Relaxed surfaces of WBe2 (P63/mmc)

Miller indices refer to the conventional cell with roughly a = 4.4 Å, c = 14.6 Å. A slab's termination, or an adsorbate's site, needn't be the most stable one. Unless it was free, the lattice is the bulk crystal's, which may come from another functional.

A (0001) slab (16 Be and 8 W atoms), relaxed in r2SCAN with the first 8 atoms held:
24
Lattice="4.4463 0 0 -2.2232 3.8506 0 0 0 27.9346" pbc="T T F"
W 0 2.567 12.386
Be 2.223 1.284 12.814
W 0 0 13.285
Be 2.223 0 14.65
Be -1.112 1.925 14.65
Be 1.112 1.925 14.65
W 0 0 16.014
Be 0 2.567 16.485
Be 2.223 0.031 7.528
Be 1.138 1.91 7.528
Be 3.308 1.91 7.528
W 0 0 8.705
Be 2.223 1.284 9.247
W 0 2.567 9.626
Be 1.077 0.622 11.01
Be 3.37 0.622 11.01
Be 2.223 2.607 11.01
W 2.223 1.284 16.915
Be 0 1.24 18.302
Be -1.149 3.231 18.302
Be 1.149 3.231 18.302
W 2.223 1.284 19.616
Be 0 2.567 20.157
W 0 0 20.469

A (0001) slab (16 Be and 8 W atoms), relaxed in r2SCAN with the first 8 atoms held:
24
Lattice="4.4463 0 0 -2.2232 3.8506 0 0 0 27.9226" pbc="T T F"
W 0 0 12.374
Be 2.223 1.284 12.845
W 0 2.567 13.273
Be 1.088 0.628 14.65
Be 3.358 0.628 14.65
Be 2.223 2.594 14.65
W 0 2.567 16.026
Be 2.223 1.284 16.454
Be 0 1.312 7.531
Be -1.087 3.194 7.531
Be 1.087 3.194 7.531
W 2.223 1.284 8.725
Be 0 2.567 9.224
W 0 0 9.625
Be 2.223 0.012 11.01
Be 1.122 1.919 11.01
Be 3.324 1.919 11.01
W 0 0 16.934
Be 2.223 0.013 18.3
Be 1.123 1.919 18.3
Be 3.323 1.919 18.3
W 0 0 19.627
Be 0 2.567 20.188
W 2.223 1.284 20.439

A (10-10) slab (48 Be and 24 W atoms), relaxed in r2SCAN with the first 29 atoms held:
72
Lattice="4.4463 0 0 0 14.5592 0 0 0 26.2919" pbc="T T F"
W 2.223 2.263 11.221
Be 0 3.64 11.248
W 2.223 5.016 11.221
Be 2.223 9.115 11.221
Be 2.223 12.724 11.221
Be 1.088 10.919 11.876
Be 3.358 10.919 11.876
Be 2.223 0 12.504
W 0 1.365 12.504
W 0 5.915 12.504
Be 2.223 7.28 12.504
W 0 8.644 12.504
W 0 13.195 12.504
Be 1.088 3.64 13.132
Be 3.358 3.64 13.132
Be 2.223 1.835 13.788
Be 2.223 5.444 13.788
W 2.223 9.543 13.788
Be 0 10.919 13.761
W 2.223 12.296 13.788
Be 1.112 0 14.429
Be 3.335 0 14.429
Be 1.112 7.28 14.429
Be 3.335 7.28 14.429
W 0 2.263 15.071
Be 2.223 3.64 15.098
W 0 5.016 15.071
Be 0 9.115 15.071
Be 0 12.724 15.071
Be 2.223 3.64 7.415
W 0 2.333 7.501
W 0 4.946 7.501
Be 1.159 10.919 8.162
Be 3.288 10.919 8.162
Be 0 7.285 8.552
Be 0 14.554 8.552
W 2.223 1.393 8.674
W 2.223 5.887 8.674
W 2.223 8.634 8.706
W 2.223 13.204 8.706
Be 1.121 3.64 9.296
Be 3.326 3.64 9.296
Be 0 1.847 9.934
Be 0 5.433 9.934
W 0 9.52 9.908
W 0 12.318 9.908
Be 2.223 10.919 9.966
Be 1.119 7.299 10.565
Be 3.327 7.299 10.565
Be 1.119 14.54 10.565
Be 3.327 14.54 10.565
Be 1.122 10.919 15.72
Be 3.325 10.919 15.72
Be 0 7.294 16.346
W 2.223 8.658 16.347
W 2.223 13.181 16.347
Be 0 14.545 16.346
W 2.223 1.374 16.377
W 2.223 5.906 16.377
Be 1.136 3.64 16.898
Be 3.31 3.64 16.898
Be 0 1.755 17.524
Be 0 5.525 17.524
W 0 9.541 17.61
Be 2.223 10.919 17.631
W 0 12.298 17.61
Be 1.084 7.326 18.161
Be 3.362 7.326 18.161
Be 1.084 14.513 18.161
Be 3.362 14.513 18.161
Be 2.223 9.14 18.73
Be 2.223 12.699 18.73

A (10-11) slab (48 Be and 24 W atoms), relaxed in r2SCAN with the first 26 atoms held:
72
Lattice="4.4463 0 0 2.2232 15.0598 0 0 0 25.4804" pbc="T T F"
W 4.446 10.575 10.665
Be 2.223 7.171 11.093
Be 1.088 1.389 11.541
Be 3.358 1.389 11.541
W 4.446 3.749 11.515
Be 4.446 14.537 11.713
Be 2.223 5.068 11.864
Be 3.335 12.598 11.864
Be 5.558 12.598 11.864
Be 2.223 10.66 12.015
W 4.446 6.388 12.213
Be 3.358 8.748 12.188
Be 5.535 8.748 12.188
Be 2.223 2.966 12.636
W 2.223 14.622 13.063
Be 2.223 0.886 13.441
W 4.446 10.787 13.377
Be 1.112 4.576 13.726
Be 3.335 4.576 13.726
W 2.223 6.928 13.684
Be 2.223 12.106 13.726
W 4.446 2.224 13.767
Be 4.446 8.266 14.01
W 4.446 13.425 14.074
W 2.223 9.59 14.388
Be 4.446 6.186 14.815
Be 4.446 8.095 7.571
Be 1.14 2.335 7.929
Be 3.306 2.335 7.929
W 2.223 4.805 7.903
Be 4.446 0.483 8.148
Be 4.446 6.059 8.129
Be 3.354 13.577 8.291
Be 5.539 13.577 8.291
Be 4.446 11.671 8.414
Be 3.309 9.717 8.507
Be 5.584 9.717 8.507
W 2.223 7.362 8.554
Be 4.446 4.001 8.849
W 2.223 0.555 9.309
W 2.223 11.765 9.637
Be 4.446 1.896 9.738
W 2.223 3.255 9.985
Be 1.116 5.579 10.012
Be 3.33 5.579 10.012
W 4.446 7.926 9.996
Be 4.446 13.09 10.018
Be 2.223 9.247 10.28
W 2.223 14.402 10.346
Be 1.131 0.401 15.258
Be 3.315 0.401 15.258
W 2.223 2.728 15.317
Be 2.223 13.521 15.437
Be 4.446 4.07 15.573
Be 3.32 11.622 15.592
Be 5.573 11.622 15.592
Be 4.446 9.659 15.746
Be 3.335 7.77 15.904
Be 5.558 7.77 15.904
W 2.223 5.43 15.953
Be 4.446 1.932 16.418
W 4.446 13.636 16.752
W 2.223 9.811 17.071
Be 2.223 14.917 17.204
W 4.446 5.993 17.319
W 2.223 1.169 17.378
Be 1.109 3.661 17.417
Be 3.337 3.661 17.417
Be 4.446 11.142 17.54
Be 2.223 7.317 17.728
W 2.223 12.418 17.672
W 4.446 8.622 17.994

A (10-12) slab (48 Be and 24 W atoms), relaxed in r2SCAN with the first 28 atoms held:
72
Lattice="4.4463 0 0 0 16.4706 0 0 0 24.4429" pbc="T T F"
W 0 4.04 10.265
W 2.223 12.275 10.265
Be 1.088 6.345 10.774
Be 3.358 6.345 10.774
W 0 16.104 10.838
Be 2.223 8.247 11.038
Be 1.112 1.934 11.329
Be 3.335 1.934 11.329
Be 1.112 10.169 11.329
Be 3.335 10.169 11.329
Be 0 12.091 11.62
W 2.223 4.234 11.82
Be 1.135 13.993 11.885
Be 3.311 13.993 11.885
Be 0 5.464 12.44
W 0 8.062 12.393
W 2.223 16.298 12.393
Be 0 3.256 12.755
Be 0 1.033 13.031
Be 2.223 9.269 13.031
W 2.223 11.869 12.955
W 2.223 6.668 13.107
Be 0 15.282 13.308
Be 0 13.074 13.622
W 2.223 2.24 13.669
W 0 10.475 13.669
Be 1.135 4.545 14.178
Be 3.311 4.545 14.178
Be 1.107 8.168 7.527
Be 3.34 8.168 7.527
W 2.223 1.455 7.605
Be 0 10.079 7.792
Be 1.104 3.63 7.992
Be 3.343 3.63 7.992
Be 1.087 11.954 8.085
Be 3.359 11.954 8.085
Be 2.223 13.908 8.361
W 0 6.059 8.466
Be 1.11 15.83 8.51
Be 3.336 15.83 8.51
W 2.223 9.858 8.948
W 0 1.595 8.977
Be 2.223 7.209 9.007
Be 2.223 5.058 9.329
W 0 13.702 9.532
Be 2.223 2.835 9.674
W 0 8.418 9.715
Be 0 11.085 9.663
Be 2.223 0.632 9.941
Be 2.223 14.894 10.241
W 2.223 14.279 14.243
Be 0 6.41 14.444
Be 1.106 0.12 14.708
Be 3.34 0.12 14.708
Be 1.12 8.369 14.743
Be 3.326 8.369 14.743
Be 2.223 10.279 14.982
W 0 2.405 15.253
Be 1.108 12.182 15.296
Be 3.339 12.182 15.296
W 2.223 6.234 15.762
W 0 14.582 15.765
Be 2.223 3.666 15.882
Be 2.223 1.418 16.152
W 0 10.021 16.282
W 0 4.881 16.391
Be 0 7.441 16.522
Be 2.223 15.701 16.462
Be 2.223 13.5 16.553
W 0 0.397 16.904
W 2.223 8.708 16.932
Be 2.223 11.111 16.932

A (20-21) slab (96 Be and 48 W atoms), relaxed in r2SCAN with the first 59 atoms held:
144
Lattice="4.4463 0 0 2.2232 29.3719 0 0 0 27.5636" pbc="T T F"
Be 4.446 2.763 11.395
W 2.223 22.498 11.388
W 2.223 4.132 11.548
Be 4.446 15.58 11.768
W 2.223 27.009 11.984
Be 2.223 8.195 12.086
Be 1.112 13.676 12.163
Be 3.335 13.676 12.163
Be 4.446 19.158 12.241
Be 4.446 28.362 12.163
W 4.446 0.343 12.342
Be 2.223 11.773 12.559
W 4.446 23.221 12.778
W 4.446 4.854 12.939
Be 2.223 24.589 12.932
Be 1.088 9.898 12.972
Be 3.358 9.898 12.972
Be 2.223 6.207 13.118
W 2.223 15.836 13.096
Be 3.335 20.893 13.118
Be 5.558 20.893 13.118
W 4.446 25.95 13.139
Be 1.088 2.516 13.263
Be 3.358 2.516 13.263
W 4.446 7.56 13.296
Be 4.446 17.197 13.303
W 2.223 18.565 13.457
Be 2.223 0.641 13.676
W 4.446 12.071 13.893
Be 2.223 22.628 13.994
Be 2.223 4.219 14.149
Be 2.223 13.424 14.072
Be 3.335 28.11 14.072
Be 5.558 28.11 14.072
W 4.446 14.777 14.251
Be 2.223 26.206 14.467
W 2.223 8.283 14.687
Be 4.446 9.651 14.84
W 4.446 19.288 14.847
Be 3.358 24.331 14.881
Be 5.535 24.331 14.881
W 4.446 0.897 15.005
Be 1.112 5.955 15.026
Be 3.335 5.955 15.026
W 2.223 11.012 15.048
Be 2.223 20.641 15.026
Be 2.223 2.259 15.212
Be 3.358 16.95 15.172
Be 5.535 16.95 15.172
W 4.446 21.994 15.205
W 4.446 3.627 15.366
Be 2.223 15.075 15.585
W 4.446 26.505 15.802
Be 4.446 7.69 15.903
Be 1.112 13.172 15.981
Be 3.335 13.172 15.981
Be 2.223 27.857 15.981
Be 2.223 18.653 16.058
W 4.446 29.21 16.159
W 4.446 1.943 7.522
Be 2.223 3.245 7.598
W 4.446 4.521 7.852
W 4.446 27.549 8.288
Be 2.223 28.83 8.262
W 2.223 0.832 8.567
Be 2.223 19.617 8.618
W 2.223 5.32 9.137
W 2.223 23.79 9.09
Be 4.446 25.107 9.078
Be 4.446 6.721 9.198
Be 1.158 10.385 9.293
Be 3.288 10.385 9.293
Be 3.327 21.35 9.319
Be 5.565 21.35 9.319
W 4.446 16.373 9.393
W 2.223 26.447 9.361
Be 1.12 3.009 9.467
Be 3.326 3.009 9.467
W 2.223 8.046 9.529
Be 2.223 17.644 9.451
W 4.446 19.056 9.692
Be 4.446 1.15 9.867
W 2.223 12.579 10.137
Be 4.446 23.138 10.132
Be 4.446 13.942 10.164
Be 4.446 4.71 10.326
Be 3.348 28.605 10.25
Be 5.544 28.605 10.25
W 2.223 15.305 10.463
Be 4.446 26.736 10.644
W 4.446 8.767 10.839
Be 2.223 10.15 11.08
W 2.223 19.771 11.055
Be 3.315 24.827 11.074
Be 5.578 24.827 11.074
W 2.223 1.411 11.203
Be 1.119 6.477 11.195
Be 3.328 6.477 11.195
W 4.446 11.546 11.211
Be 4.446 21.153 11.202
Be 3.328 17.447 11.355
Be 5.564 17.447 11.355
Be 4.446 11.247 16.371
W 2.223 22.674 16.657
Be 4.446 24.056 16.731
W 2.223 4.333 16.777
Be 1.123 9.389 16.783
Be 3.323 9.389 16.783
Be 4.446 5.713 16.929
W 4.446 15.34 16.937
Be 3.329 20.366 16.929
Be 5.563 20.366 16.929
Be 1.134 2.027 16.995
Be 3.312 2.027 16.995
W 2.223 25.437 16.987
W 2.223 7.066 17.109
Be 2.223 16.689 17.085
W 4.446 18.053 17.274
Be 4.446 0.084 17.364
W 2.223 11.549 17.705
Be 3.318 27.586 17.74
Be 5.574 27.586 17.74
Be 4.446 3.801 17.866
Be 4.446 12.892 17.875
Be 4.446 22.084 17.891
W 2.223 14.275 18.1
Be 4.446 25.657 18.127
W 4.446 7.771 18.479
W 2.223 18.803 18.565
Be 3.305 23.85 18.588
Be 5.587 23.85 18.588
Be 1.083 5.507 18.732
Be 3.363 5.507 18.732
Be 2.223 9.136 18.678
W 4.446 10.504 18.838
Be 4.446 20.079 18.842
Be 3.292 16.447 18.88
Be 5.601 16.447 18.88
W 2.223 21.419 18.92
Be 4.446 14.483 19.275
Be 2.223 7.227 19.533
Be 1.081 12.62 19.674
Be 3.365 12.62 19.674
Be 2.223 10.751 20.002
